Relaxed structures from a DFT study of gaseous H2SO4; name: sulfuric acid

They can include metastable forms and fragments. An ion may have rearranged or come apart. Learned potentials proposed many of the starting structures.

The neutral form of the molecule with SMILES OS(O)(=O)=O (2 H, 4 O and 1 S atoms, singlet), relaxed in ωB97X-D3(BJ):
7
pbc="F F F"
O -0.488 -0.02 -1.253
S 0.039 0.417 0.174
O 0.395 -0.976 0.837
O -1.05 0.933 0.92
O 1.244 1.127 -0.059
H -1.426 -0.248 -1.184
H 1.287 -1.233 0.565

The cation of the molecule with SMILES OS(O)(=O)=O (2 H, 4 O and 1 S atoms, charge +1, doublet), relaxed in ωB97X-D3(BJ):
7
pbc="F F F"
O -0.801 0.034 -1.137
S 0.05 0.156 0.108
O 0.396 -1.311 0.246
O -0.637 0.727 1.258
O 1.192 1.044 -0.016
H -1.168 0.879 -1.469
H 0.969 -1.528 1.01

The anion of the molecule with SMILES OS(O)(=O)=O (2 H, 4 O and 1 S atoms, charge -1, doublet), relaxed in ωB97X-D3(BJ):
7
pbc="F F F"
O -0.351 -1.808 -1.045
S 0.274 1.268 0.429
O 1.299 0.205 0.341
O -1.088 0.788 0.11
O 0.356 2.087 1.644
H -0.957 -1.09 -0.808
H 0.468 -1.45 -0.672

The neutral form of the molecule with SMILES [O]S(=O)(=O)O (1 H, 4 O and 1 S atoms, doublet), relaxed in ωB97X-D3(BJ):
6
pbc="F F F"
O -0.389 1.425 -0.369
S -0.414 -0.021 -0.079
O -0.655 0.066 1.372
O -1.256 -0.846 -0.855
O 1.041 -0.576 -0.29
H 1.674 -0.049 0.221

The cation of the molecule with SMILES [O]S(=O)(=O)O (1 H, 4 O and 1 S atoms, charge +1, singlet), relaxed in ωB97X-D3(BJ):
6
pbc="F F F"
O -0.454 1.384 0.014
S -0.383 -0.144 -0.171
O -0.638 0.407 1.245
O -1.293 -0.892 -0.901
O 1.038 -0.623 -0.34
H 1.731 -0.131 0.154

The anion of the molecule with SMILES [O]S(=O)(=O)O (1 H, 4 O and 1 S atoms, charge -1, singlet), relaxed in ωB97X-D3(BJ):
6
pbc="F F F"
O -0.354 1.426 -0.489
S -0.449 0.053 -0.019
O -0.609 -0.059 1.422
O -1.294 -0.815 -0.807
O 1.053 -0.579 -0.309
H 1.654 -0.026 0.203
